Relaxed structures from a DFT study of these cases:
- Si on Ta's site in Ta2Si (I4/mcm)
- Ta vacancy in Ta2Si (I4/mcm)
- Si vacancy in Ta2Si (I4/mcm)
- Ta on Si's site paired with interstitial Si in Ta2Si (I4/mcm)
- interstitial Ta in Ta2Si (I4/mcm)
- Ta on Si's site in Ta2Si (I4/mcm)

They can include metastable forms and reference structures, such as a clean host or a free molecule. Learned potentials proposed many of the starting structures, and made any amorphous part.

A periodic cell (Si33Ta63), relaxed in r2SCAN:
96
Lattice="0 12.332 0 -12.332 0 0 -6.166 6.166 10.1026" pbc="T T T"
Ta -10.256 1.008 -0.001
Ta -7.169 2.061 -0.001
Ta -0.955 2.101 -0.001
Ta -11.305 4.104 -0.001
Ta -5.144 4.086 0
Ta -8.24 5.157 -0.001
Ta -2.077 5.168 -0.001
Ta -10.254 7.17 -0.001
Ta -4.091 7.173 -0.001
Ta -7.187 8.222 -0.001
Ta -1.01 8.244 -0.001
Ta -5.184 10.204 -0.001
Ta -11.327 10.259 -0.001
Ta -8.252 11.325 -0.001
Ta -2.099 11.349 -0.001
Si -9.236 3.084 1.261
Si -3.051 3.096 1.255
Si -12.332 6.172 1.264
Si -6.167 6.153 1.261
Si -9.255 9.248 1.264
Si -3.089 9.255 1.259
Si -12.338 12.337 1.259
Si -6.181 12.299 1.256
Ta -5.114 2.031 2.427
Ta -11.325 2.084 2.52
Ta -13.334 4.107 2.538
Ta -7.151 4.068 2.539
Ta -10.257 5.162 2.534
Ta -4.08 5.172 2.522
Ta -8.246 7.173 2.534
Ta -2.073 7.186 2.531
Ta -11.327 8.244 2.529
Ta -5.168 8.242 2.52
Ta -13.344 10.261 2.514
Ta -7.191 10.251 2.538
Ta -10.269 11.321 2.531
Ta -4.104 11.341 2.492
Ta -8.256 13.329 2.522
Ta -2.093 13.352 2.491
Si -9.255 3.086 3.788
Si -3.093 3.091 3.774
Si -12.331 6.178 3.799
Si -6.169 6.171 3.788
Si -9.261 9.247 3.799
Si -3.088 9.264 3.783
Si -12.347 12.336 3.783
Si -6.174 12.342 3.774
Ta -5.166 4.092 5.035
Ta -8.25 5.167 5.048
Ta -5.163 10.263 5.035
Ta -4.099 13.348 5.018
Ta -13.347 14.412 5.035
Ta -7.176 14.415 5.036
Ta -11.329 4.097 5.066
Ta -14.415 5.166 5.05
Ta -10.265 7.182 5.083
Ta -4.099 7.182 5.05
Ta -13.342 8.249 5.065
Ta -7.18 8.246 5.066
Ta -11.332 10.258 5.065
Ta -14.416 11.333 5.053
Ta -8.249 11.332 5.051
Ta -10.265 13.348 5.05
Si -12.34 6.176 6.326
Si -6.181 6.17 6.317
Si -15.421 9.252 6.312
Si -9.259 9.257 6.326
Si -12.335 12.337 6.313
Si -6.165 12.344 6.301
Si -15.427 15.413 6.302
Si -9.254 15.43 6.317
Ta -16.435 5.155 7.57
Ta -10.27 5.175 7.609
Ta -14.422 7.163 7.578
Ta -8.258 7.186 7.609
Ta -5.159 8.25 7.581
Ta -13.318 10.234 7.562
Ta -7.168 10.274 7.562
Ta -16.422 11.328 7.566
Ta -10.246 11.338 7.579
Ta -14.412 13.339 7.566
Ta -8.239 13.352 7.569
Ta -11.334 14.408 7.581
Ta -5.161 14.41 7.571
Ta -13.357 16.416 7.562
Ta -7.178 16.427 7.587
Ta -11.28 8.197 7.674
Si -12.348 6.133 8.845
Si -6.172 6.171 8.842
Si -15.402 9.25 8.839
Si -9.217 9.262 8.846
Si -12.333 12.319 8.839
Si -6.166 12.338 8.837
Si -15.421 15.414 8.837
Si -9.255 15.421 8.842
Si -10.125 7.031 10.092

A periodic cell (Si31Ta65), relaxed in r2SCAN:
96
Lattice="0 12.332 0 -12.332 0 0 -6.166 6.166 10.1026" pbc="T T T"
Ta -11.33 4.088 0.001
Ta -2.076 5.164 0.001
Ta -10.254 7.167 0.001
Ta -1 8.242 0.001
Si -9.248 3.098 1.249
Si -3.066 3.082 1.248
Si -9.264 9.249 1.248
Si -3.082 9.232 1.248
Si -6.165 12.331 1.226
Si -12.331 6.165 1.266
Si -6.165 6.165 1.268
Si -12.331 12.331 1.268
Ta -11.332 2.086 2.52
Ta -5.147 2.123 2.471
Ta -13.334 4.09 2.526
Ta -7.182 4.091 2.528
Ta -10.255 5.162 2.526
Ta -4.079 5.166 2.52
Ta -8.252 7.165 2.519
Ta -2.075 7.168 2.526
Ta -11.328 8.241 2.526
Ta -5.148 8.24 2.528
Ta -13.331 10.245 2.52
Ta -7.184 10.21 2.473
Ta -10.257 11.315 2.528
Ta -4.042 11.312 2.471
Ta -8.287 13.349 2.473
Ta -2.074 13.348 2.528
Si -9.249 3.083 3.788
Si -3.082 3.084 3.788
Si -12.331 6.165 3.788
Si -6.165 6.166 3.788
Si -9.249 9.248 3.788
Si -3.081 9.247 3.788
Si -12.331 12.332 3.788
Ta -6.162 12.331 3.788
Ta -11.328 4.09 5.05
Ta -5.149 4.091 5.048
Ta -14.407 5.163 5.049
Ta -10.255 7.169 5.05
Ta -13.334 8.241 5.049
Ta -7.182 8.24 5.048
Ta -14.406 11.315 5.048
Ta -10.257 13.348 5.048
Ta -8.252 5.166 5.056
Ta -4.079 7.165 5.056
Ta -11.332 10.245 5.056
Ta -5.147 10.208 5.105
Ta -8.287 11.314 5.103
Ta -4.042 13.351 5.105
Ta -13.33 14.418 5.056
Ta -7.184 14.453 5.103
Si -12.331 6.165 6.31
Si -6.165 6.166 6.308
Si -15.398 9.249 6.327
Si -9.248 9.233 6.327
Si -12.331 12.332 6.308
Si -6.164 12.332 6.349
Si -15.414 15.431 6.328
Si -9.264 15.414 6.327
Ta -16.425 5.167 7.58
Ta -10.254 5.164 7.574
Ta -14.408 7.167 7.574
Ta -8.237 7.164 7.58
Ta -11.33 8.242 7.574
Ta -5.153 8.236 7.577
Ta -7.164 10.241 7.607
Ta -13.329 10.259 7.58
Ta -16.407 11.333 7.607
Ta -10.261 11.32 7.577
Ta -14.401 13.344 7.577
Ta -8.255 13.33 7.607
Ta -11.333 14.404 7.58
Ta -5.167 14.422 7.607
Ta -13.332 16.421 7.574
Ta -7.176 16.428 7.577
Si -12.331 6.165 8.832
Si -6.165 6.166 8.839
Si -15.413 9.249 8.839
Si -9.247 9.248 8.839
Si -12.331 12.331 8.839
Si -6.165 12.331 8.847
Si -15.415 15.415 8.839
Si -9.248 15.414 8.839
Ta -16.428 7.177 10.101
Ta -10.241 7.164 10.071
Ta -7.163 8.238 10.099
Ta -13.33 8.256 10.071
Ta -11.319 10.262 10.101
Ta -14.403 11.333 10.099
Ta -10.259 13.33 10.098
Ta -13.343 14.401 10.101
Ta -17.499 16.425 10.099
Ta -11.332 16.407 10.071
Ta -14.421 17.499 10.071
Ta -8.235 17.485 10.101
